Relaxed point defects in NiPt2Sc3 (P-3m1)

Each is one defect in a periodic cell, named by the atoms that it adds and removes. Nearby atoms may have rearranged, and its site needn't be the most stable one. Unless it was free, the lattice is the bulk crystal's, which may come from another functional.

One Ni vacancy (Ni8Pt18Sc27), relaxed in r2SCAN:
53
Lattice="6.8724 -3.9678 -5.638 0 7.9356 -5.638 6.8724 3.9678 5.638" pbc="T T T"
Sc 6.872 3.968 -8.447
Pt 6.872 1.318 -7.44
Pt 4.577 5.293 -7.44
Pt 9.167 5.293 -7.44
Sc 6.872 -1.333 -6.549
Sc 4.586 2.648 -6.54
Sc 9.159 2.648 -6.54
Sc 2.282 6.618 -6.549
Sc 6.872 6.608 -6.54
Sc 11.463 6.618 -6.549
Ni 4.59 -0.014 -5.638
Ni 2.283 3.982 -5.638
Ni 6.872 3.968 -5.602
Sc 6.872 1.322 -4.715
Sc 4.581 5.291 -4.715
Sc 9.164 5.291 -4.715
Pt 6.872 -1.315 -3.792
Pt 4.568 2.637 -3.796
Pt 9.177 2.637 -3.796
Pt 2.297 6.609 -3.792
Pt 6.872 6.629 -3.796
Pt 11.447 6.609 -3.792
Sc 4.574 -0.013 -2.819
Sc 9.171 -0.013 -2.819
Sc 2.276 3.968 -2.819
Sc 6.872 3.968 -2.819
Sc 11.469 3.968 -2.819
Sc 4.574 7.949 -2.819
Sc 9.171 7.949 -2.819
Pt 2.297 1.326 -1.846
Pt 6.872 1.307 -1.842
Pt 11.447 1.326 -1.846
Pt 4.568 5.298 -1.842
Pt 9.177 5.298 -1.842
Pt 6.872 9.25 -1.846
Sc 4.581 2.645 -0.923
Sc 9.164 2.645 -0.923
Sc 6.872 6.614 -0.923
Ni 4.566 0 0
Ni 9.179 0 0
Ni 2.283 3.954 0
Ni 6.872 3.968 -0.036
Ni 4.59 7.949 0
Sc 2.282 1.317 0.911
Sc 6.872 1.327 0.902
Sc 11.463 1.317 0.911
Sc 4.586 5.288 0.902
Sc 9.159 5.288 0.902
Sc 6.872 9.268 0.911
Pt 4.577 2.643 1.801
Pt 9.167 2.643 1.801
Pt 6.872 6.618 1.801
Sc 6.872 3.968 2.809
